Relaxed structures from a DFT study of Te on As's site at the As core of the 90° Shockley partial in GaAs (F-43m)

They can include metastable forms and reference structures, such as a clean host or a free molecule. Learned potentials proposed many of the starting structures, and made any amorphous part.

The defect in the dipole's cell (As287Ga288Te, charge +1), relaxed in r2SCAN:
576
Lattice="19.6274 -19.6999 0.0151 21.968 19.6999 -0.0305 0 0 16.0337" pbc="T T T"
As 20.431 -16.826 0.01
Ga 22.723 -16 0.01
As 15.682 -13.528 0.01
As 22.622 -13.542 0.007
Ga 18.004 -12.708 0.012
As 10.982 -10.247 0.022
As 17.97 -10.249 0.008
Ga 20.289 -9.435 0.006
As 20.323 -6.976 0.005
As 27.195 -7.001 0.008
Ga 22.637 -6.154 0.005
Ga 29.491 -6.217 0.03
Ga 8.597 -6.115 0.017
As 29.579 -3.753 0.049
As 36.241 -3.796 0
As 8.504 -3.66 0.017
As 22.749 -3.692 0.004
Ga 3.812 -2.866 0.014
Ga 18.188 -2.866 -0.001
Ga 25.057 -2.857 0.008
As 18.532 -0.423 -0.001
Ga 1.107 0.416 0.022
As 35.448 2.831 0.005
As 21.139 2.874 -0.005
As 14.359 2.995 -0.01
Ga 16.639 3.748 -0.001
Ga 23.466 3.715 -0.006
Ga 37.762 3.716 -0.012
As 30.602 6.113 0.032
As 16.71 6.183 0.006
As 23.58 6.167 -0.003
Ga 19.002 6.991 -0.002
Ga 25.908 6.983 0.002
Ga 32.941 6.966 0
As 12.14 9.39 -0.002
As 19.023 9.437 0.003
As 25.946 9.442 -0.002
Ga 14.432 10.197 0.027
Ga 21.32 10.266 -0.006
Ga 28.273 10.265 0.01
As 21.281 12.72 -0.008
As 28.247 12.727 -0.006
Ga 16.693 13.461 -0.007
Ga 23.585 13.545 -0.012
As 23.474 16 -0.021
Ga 18.861 16.802 -0.016
As 3.446 -0.416 0.078
Ga 7.908 0.393 0.058
Ga 30.587 3.631 0.089
As 14.407 12.64 0.072
Ga 31.884 -2.994 0.228
Ga 13.887 0.613 0.268
As 32.434 -0.611 0.731
Ga 11.643 0.602 1.302
As 34.728 -0.611 1.746
Ga 12.18 -6.048 1.942
As 12.241 -3.568 1.851
Ga 24.318 0.435 1.936
As 10.97 2.924 1.895
Ga 8.703 7 1.945
As 16.984 -16.813 2.012
Ga 19.29 -15.984 2.016
As 19.171 -13.532 2.012
As 26.045 -13.511 1.988
Ga 14.475 -12.739 2.016
Ga 21.477 -12.717 2.009
As 14.468 -10.259 2.009
As 21.439 -10.261 2.007
As 28.305 -10.266 1.99
Ga 30.613 -9.52 2.003
Ga 9.819 -9.384 2.03
Ga 16.803 -9.431 2.014
Ga 23.739 -9.437 2.007
As 30.608 -7.088 2.01
As 16.84 -6.964 2.018
As 23.765 -6.983 2.006
As 9.83 -6.894 2.016
Ga 19.175 -6.151 2.011
Ga 26.066 -6.175 2.007
As 5.026 -3.669 2.026
As 19.3 -3.691 2.017
As 26.163 -3.716 1.998
Ga 35.112 -3.03 2.013
Ga 21.631 -2.853 2.005
Ga 28.462 -2.924 2.031
Ga 14.683 -2.81 1.977
As 28.791 -0.469 1.954
As 21.968 -0.406 1.984
Ga 17.498 0.412 2.03
Ga 39.276 0.435 1.973
As 4.237 2.869 1.999
As 17.715 2.868 2.003
As 24.633 2.88 1.987
Ga 34.16 3.583 2.01
Ga 6.492 3.747 1.96
Ga 20.016 3.701 2.002
Ga 27.001 3.685 2.001
Ga 13.213 3.809 1.97
As 27.086 6.15 2.001
As 34.103 6.08 1.995
As 13.273 6.228 2.005
As 20.127 6.155 2.002
Ga 15.574 6.979 2.011
Ga 22.432 6.991 2.002
Ga 29.435 6.953 2.042
As 15.582 9.417 2.027
As 22.471 9.448 2.001
As 29.464 9.437 2.014
Ga 17.872 10.238 2.009
Ga 24.785 10.276 2
As 17.833 12.686 2.01
As 24.761 12.735 1.996
Ga 20.119 13.524 1.997
Ga 27.08 13.571 2.001
As 20.01 15.977 1.987
Ga 22.289 16.818 1.982
As 21.959 19.273 1.986
Ga 32.891 -6.303 2.116
Ga 7.347 -2.793 2.063
As 15.211 -0.401 2.058
Ga 4.648 0.421 2.065
As 31.709 2.781 2.14
As 32.86 -3.871 2.244
As 7.03 -0.341 2.202
Ga 31.033 0.411 2.458
As 11.756 -0.364 3.632
Ga 11.192 -2.752 3.912
As 38.078 -0.428 3.914
Ga 27.639 0.418 3.903
Ga 35.701 0.423 3.883
Ga 9.858 3.793 3.923
As 9.846 6.226 3.941
As 20.44 -16.824 4.018
Ga 22.733 -15.997 4.021
As 15.678 -13.539 4.015
As 22.618 -13.547 4.014
Ga 18.002 -12.717 4.014
Ga 24.909 -12.728 4.007
As 10.983 -10.257 4.026
As 17.972 -10.259 4.013
As 24.864 -10.28 4.007
Ga 27.157 -9.486 3.997
Ga 13.307 -9.384 4.005
Ga 20.29 -9.442 4.01
As 20.325 -6.984 4.009
As 27.157 -7.05 4.004
As 13.325 -6.897 3.982
Ga 29.463 -6.34 4.011
Ga 22.634 -6.153 4.006
Ga 15.681 -6.108 4.02
Ga 8.675 -5.999 4.027
As 29.466 -3.923 3.997
As 36.24 -3.767 4.034
As 22.755 -3.697 4.001
As 15.775 -3.643 4.029
As 8.701 -3.493 4.031
Ga 3.787 -2.877 4.019
Ga 25.065 -2.87 3.996
Ga 18.153 -2.847 4.016
As 3.443 -0.423 4.018
As 25.344 -0.418 3.972
Ga 1.128 0.422 3.995
Ga 14.054 0.39 4.046
Ga 20.866 0.426 4.021
As 28.146 2.838 4.023
As 14.287 2.862 3.956
As 21.151 2.875 4.002
As 35.419 2.863 3.997
As 7.574 2.994 3.989
Ga 16.579 3.681 4.001
Ga 23.48 3.71 3.994
Ga 37.759 3.704 3.978
As 16.682 6.136 4.012
As 23.594 6.17 4
Ga 12.136 7.007 4.003
Ga 18.979 6.96 4.006
Ga 25.921 6.999 4
Ga 32.942 6.952 4.008
As 12.129 9.437 4.01
As 19.011 9.413 4.008
As 25.969 9.465 4
Ga 14.438 10.19 4.038
Ga 21.308 10.252 4.005
Ga 28.301 10.307 4.01
As 21.272 12.707 4.001
As 28.307 12.789 3.999
Ga 16.689 13.482 4.02
Ga 23.574 13.534 3.997
As 23.458 15.987 3.988
Ga 18.856 16.821 3.982
As 18.521 -0.405 4.074
Ga 30.567 3.623 4.132
As 30.596 6.106 4.073
As 14.422 12.622 4.079
Ga 31.672 -3.037 4.244
Ga 8.07 0.604 4.288
As 31.154 -0.634 4.77
Ga 10.308 0.593 5.326
As 28.849 -0.616 5.758
As 34.78 -0.476 5.928
Ga 39.253 0.423 5.929
As 10.941 2.916 5.904
As 16.961 -16.822 6.016
Ga 19.275 -15.996 6.02
As 19.161 -13.541 6.021
As 26.043 -13.509 6.024
Ga 14.512 -12.697 6.019
Ga 21.47 -12.726 6.019
As 21.43 -10.269 6.017
As 28.308 -10.268 5.999
As 14.486 -10.231 6.006
Ga 30.608 -9.495 6.028
Ga 9.819 -9.388 6.03
Ga 16.818 -9.422 6.014
Ga 23.731 -9.448 6.008
As 30.605 -7.06 6.037
As 16.854 -6.963 6.009
As 23.751 -6.996 6.011
As 9.829 -6.899 6.029
Ga 19.185 -6.151 6.011
Ga 26.051 -6.204 6.003
Ga 12.176 -6.051 6.007
As 26.122 -3.757 6.006
As 5.001 -3.699 6.015
As 19.309 -3.696 6.005
As 12.229 -3.565 6.005
Ga 28.417 -3.019 5.96
Ga 21.638 -2.859 6.001
Ga 35.084 -2.939 6.018
Ga 7.308 -2.812 6.014
As 21.983 -0.414 6.015
Ga 24.296 0.447 5.992
As 4.233 2.874 6.013
As 17.695 2.864 6.011
As 24.616 2.89 6.006
Ga 6.498 3.749 6.018
Ga 13.232 3.702 5.968
Ga 20.009 3.689 6.004
Ga 26.968 3.716 5.994
Ga 34.239 3.699 6.038
As 20.122 6.148 6.009
As 13.259 6.152 5.987
As 27.074 6.172 6.011
As 34.157 6.159 6.011
Ga 8.708 6.99 5.962
Ga 15.554 6.953 6.017
Ga 22.431 6.979 6.004
Ga 29.419 6.982 6.048
As 15.575 9.398 6.037
As 22.468 9.436 6.007
As 29.457 9.456 6.022
Ga 17.869 10.219 6.012
Ga 24.783 10.261 6.005
As 17.84 12.665 6.01
As 24.751 12.718 6
Ga 20.118 13.53 6.003
Ga 27.068 13.548 5.997
As 20.009 15.988 5.989
Ga 22.292 16.827 5.99
As 21.976 19.286 5.965
Ga 32.899 -6.292 6.093
Ga 14.639 -2.782 6.056
As 6.75 -0.404 6.094
Ga 4.47 0.411 6.055
Ga 17.322 0.419 6.071
As 31.91 2.833 6.15
As 32.871 -3.857 6.171
As 14.931 -0.333 6.197
Ga 32.557 0.456 6.449
As 10.198 -0.391 7.636
Ga 10.815 -2.776 7.912
As 25.498 -0.415 7.933
Ga 35.935 0.397 7.883
Ga 27.881 0.451 7.872
Ga 9.872 3.76 7.924
As 20.431 -16.826 8.027
Ga 22.723 -16 8.027
As 15.682 -13.528 8.027
As 22.622 -13.542 8.023
Ga 18.004 -12.708 8.028
Ga 24.905 -12.688 8.016
As 10.982 -10.247 8.038
As 17.97 -10.249 8.024
As 24.875 -10.242 8.014
Ga 27.179 -9.454 8.002
Ga 13.317 -9.412 8.014
Ga 20.289 -9.435 8.021
As 20.322 -6.976 8.022
As 27.194 -7.001 8.006
As 13.356 -6.941 7.99
Ga 22.636 -6.154 8.015
Ga 29.49 -6.216 8.026
Ga 8.597 -6.114 8.034
Ga 15.705 -6.139 8.017
As 29.577 -3.751 7.986
As 36.236 -3.795 8
As 8.504 -3.66 8.034
As 15.831 -3.683 8.011
As 22.745 -3.692 8.01
Ga 3.812 -2.866 8.031
Ga 18.188 -2.866 8.016
Ga 25.051 -2.855 7.986
As 18.533 -0.423 8.016
As 38.228 -0.434 7.966
Ga 1.106 0.416 8.038
Ga 20.849 0.426 7.998
As 35.448 2.831 8.019
As 7.628 2.873 7.998
As 21.139 2.874 8.012
As 28.18 2.88 7.974
As 14.359 2.995 8.006
Ga 16.64 3.748 8.015
Ga 23.467 3.714 8.008
Ga 37.762 3.716 8.005
As 30.602 6.114 8.046
As 9.84 6.195 7.96
As 16.71 6.183 8.021
As 23.58 6.167 8.014
Ga 12.14 6.959 7.988
Ga 19.002 6.991 8.015
Ga 25.908 6.983 8.018
Ga 32.941 6.966 8.016
As 12.14 9.391 7.992
As 19.023 9.437 8.019
As 25.947 9.442 8.015
Ga 14.432 10.197 8.042
Ga 21.32 10.266 8.011
Ga 28.273 10.265 8.027
As 21.281 12.72 8.007
As 28.247 12.728 8.011
Ga 16.692 13.462 8.008
Ga 23.584 13.545 8.005
As 23.474 15.999 7.995
Ga 18.858 16.802 7.996
As 3.446 -0.416 8.094
Ga 7.908 0.393 8.074
Ga 30.586 3.632 8.097
As 14.405 12.641 8.084
Ga 31.88 -2.996 8.223
Ga 13.888 0.613 8.285
As 32.438 -0.616 8.732
Ga 11.643 0.602 9.318
Ga 28.365 -2.829 9.838
As 34.727 -0.61 9.761
As 12.242 -3.568 9.868
Ga 24.318 0.437 9.943
As 10.97 2.924 9.911
As 16.983 -16.814 10.028
Ga 19.29 -15.984 10.032
As 19.171 -13.533 10.028
As 26.043 -13.514 10.004
Ga 14.476 -12.739 10.033
Ga 21.477 -12.718 10.025
As 14.469 -10.258 10.026
As 21.438 -10.261 10.023
As 28.304 -10.27 10.003
Ga 30.622 -9.551 10.005
Ga 9.819 -9.384 10.046
Ga 16.804 -9.431 10.031
Ga 23.738 -9.439 10.02
As 30.625 -7.116 9.994
As 16.842 -6.963 10.035
As 23.765 -6.982 10.02
As 9.83 -6.895 10.033
Ga 19.177 -6.151 10.028
Ga 26.069 -6.185 10
Ga 12.18 -6.048 9.96
As 5.025 -3.67 10.043
As 19.304 -3.69 10.033
As 26.124 -3.717 10
Ga 35.129 -3.027 10.018
Ga 21.636 -2.853 10.017
Ga 14.684 -2.809 9.995
As 21.969 -0.406 10
As 28.779 -0.417 9.952
Ga 17.499 0.412 10.047
Ga 39.275 0.435 9.988
As 4.236 2.868 10.015
As 17.716 2.869 10.02
As 24.633 2.88 10.002
Ga 34.164 3.583 10.024
Ga 6.492 3.744 9.976
Ga 20.016 3.701 10.019
Ga 27.002 3.681 10.011
Ga 13.212 3.81 9.985
As 27.087 6.147 10.017
As 34.103 6.081 10.012
As 13.271 6.23 10.017
As 20.127 6.155 10.019
Ga 8.702 6.994 9.96
Ga 15.574 6.977 10.026
Ga 22.433 6.99 10.019
As 15.583 9.415 10.041
As 22.471 9.447 10.018
As 29.464 9.436 10.031
Ga 17.872 10.238 10.025
Ga 24.786 10.275 10.018
As 17.834 12.686 10.023
As 24.761 12.734 10.013
Ga 20.12 13.524 10.013
Ga 27.08 13.571 10.018
As 20.006 15.977 10.001
Ga 22.287 16.817 9.998
As 21.958 19.273 10.002
Ga 32.905 -6.315 10.139
Ga 7.346 -2.793 10.08
As 15.211 -0.401 10.076
Ga 4.648 0.42 10.082
Ga 29.436 6.951 10.057
As 32.874 -3.875 10.237
As 7.03 -0.341 10.219
As 31.709 2.786 10.153
Ga 31.046 0.415 10.45
As 11.756 -0.364 11.649
Ga 11.192 -2.752 11.929
As 38.079 -0.428 11.931
Ga 27.629 0.425 11.923
Ga 35.702 0.423 11.901
Ga 9.858 3.791 11.94
As 20.438 -16.826 12.035
Ga 22.731 -16.002 12.038
As 22.614 -13.552 12.031
As 15.679 -13.539 12.032
Ga 18.003 -12.717 12.031
Ga 24.905 -12.74 12.024
As 10.983 -10.258 12.043
As 17.973 -10.258 12.03
As 24.85 -10.293 12.024
Ga 27.143 -9.519 12.014
Ga 13.307 -9.384 12.022
Ga 20.292 -9.441 12.027
As 27.12 -7.077 12.021
As 20.328 -6.983 12.026
As 13.325 -6.896 11.999
Ga 29.466 -6.583 12.032
Ga 22.639 -6.153 12.023
Ga 15.682 -6.108 12.037
Ga 8.675 -6 12.044
Te 29.446 -3.937 12.001
As 22.758 -3.696 12.019
As 15.778 -3.642 12.046
As 8.701 -3.493 12.047
Ga 3.786 -2.878 12.036
Ga 25.062 -2.855 12.015
Ga 18.158 -2.847 12.033
As 3.443 -0.424 12.034
As 25.338 -0.409 11.99
Ga 1.127 0.42 12.012
Ga 20.868 0.425 12.038
As 28.146 2.841 12.041
As 14.285 2.865 11.973
As 21.152 2.875 12.019
As 35.418 2.863 12.014
As 7.573 2.992 12.006
Ga 16.578 3.68 12.018
Ga 23.481 3.709 12.011
Ga 37.759 3.704 11.995
As 16.681 6.136 12.028
As 9.846 6.224 11.958
As 23.594 6.169 12.017
Ga 12.137 7.001 12.019
Ga 18.979 6.96 12.022
Ga 25.923 6.995 12.018
Ga 32.943 6.951 12.025
As 12.131 9.431 12.026
As 19.011 9.413 12.024
As 25.969 9.462 12.018
Ga 21.308 10.251 12.022
Ga 28.301 10.305 12.027
As 21.272 12.707 12.017
As 28.307 12.788 12.016
Ga 16.699 13.482 12.037
Ga 23.574 13.533 12.014
As 23.456 15.987 12.004
Ga 18.857 16.82 11.998
As 36.24 -3.767 12.05
As 18.522 -0.404 12.091
Ga 14.054 0.392 12.063
As 30.597 6.105 12.09
Ga 14.441 10.179 12.055
As 14.434 12.613 12.097
Ga 30.57 3.622 12.15
Ga 31.843 -2.948 12.267
Ga 8.069 0.603 12.305
As 31.167 -0.601 12.784
Ga 10.308 0.593 13.343
As 28.86 -0.577 13.789
As 34.784 -0.478 13.947
Ga 39.254 0.423 13.946
As 10.94 2.916 13.922
As 16.961 -16.823 14.033
Ga 19.275 -15.996 14.037
As 19.161 -13.541 14.039
As 26.042 -13.512 14.042
Ga 14.513 -12.696 14.036
Ga 21.47 -12.726 14.037
As 21.43 -10.269 14.035
As 28.306 -10.272 14.02
As 14.487 -10.231 14.023
Ga 9.819 -9.389 14.047
Ga 16.819 -9.422 14.032
Ga 23.73 -9.45 14.029
As 16.856 -6.963 14.026
As 23.752 -6.995 14.03
As 9.829 -6.9 14.045
Ga 19.188 -6.151 14.029
Ga 26.057 -6.213 14.043
Ga 12.177 -6.051 14.024
As 26.098 -3.757 14.035
As 5 -3.7 14.032
As 19.315 -3.695 14.024
As 12.229 -3.565 14.021
Ga 21.646 -2.859 14.025
Ga 35.106 -2.941 14.049
Ga 7.307 -2.813 14.03
As 21.983 -0.413 14.034
Ga 24.295 0.449 14.018
As 4.232 2.873 14.03
As 17.694 2.865 14.028
As 24.616 2.89 14.025
Ga 6.498 3.747 14.035
Ga 13.231 3.703 13.986
Ga 20.009 3.689 14.021
Ga 26.969 3.71 14.019
As 20.121 6.148 14.025
As 13.258 6.153 14.008
As 27.076 6.167 14.03
As 34.157 6.16 14.029
Ga 8.707 6.985 13.98
Ga 15.554 6.951 14.035
Ga 22.431 6.979 14.021
As 22.468 9.436 14.023
As 29.457 9.454 14.039
Ga 17.87 10.218 14.029
Ga 24.783 10.26 14.021
As 17.842 12.665 14.029
As 24.751 12.718 14.016
Ga 20.12 13.529 14.02
Ga 27.067 13.548 14.014
As 20.008 15.987 14.007
Ga 22.291 16.826 14.007
As 21.976 19.285 13.982
Ga 30.617 -9.527 14.06
As 30.622 -7.09 14.088
Ga 32.914 -6.304 14.105
Ga 14.64 -2.781 14.072
As 6.749 -0.404 14.111
Ga 4.47 0.41 14.072
Ga 17.322 0.42 14.087
Ga 34.242 3.701 14.056
Ga 29.42 6.98 14.066
As 15.576 9.395 14.057
As 32.892 -3.865 14.218
Ga 28.348 -2.93 14.169
As 14.931 -0.333 14.213
As 31.911 2.837 14.172
Ga 32.57 0.466 14.49
As 10.198 -0.391 15.653
Ga 10.815 -2.777 15.929
Ga 27.881 0.446 15.941
Ga 35.937 0.397 15.904
Ga 9.872 3.76 15.942
Ga 24.905 -12.687 16.033
As 24.875 -10.242 16.034
Ga 27.179 -9.454 16.024
Ga 13.317 -9.412 16.031
As 13.356 -6.941 16.007
Ga 15.705 -6.139 16.033
As 15.831 -3.683 16.027
As 25.499 -0.417 15.956
As 38.23 -0.434 15.984
Ga 20.849 0.426 16.018
As 7.628 2.873 16.016
As 28.181 2.876 16.003
As 9.84 6.195 15.979
Ga 12.14 6.958 16.013
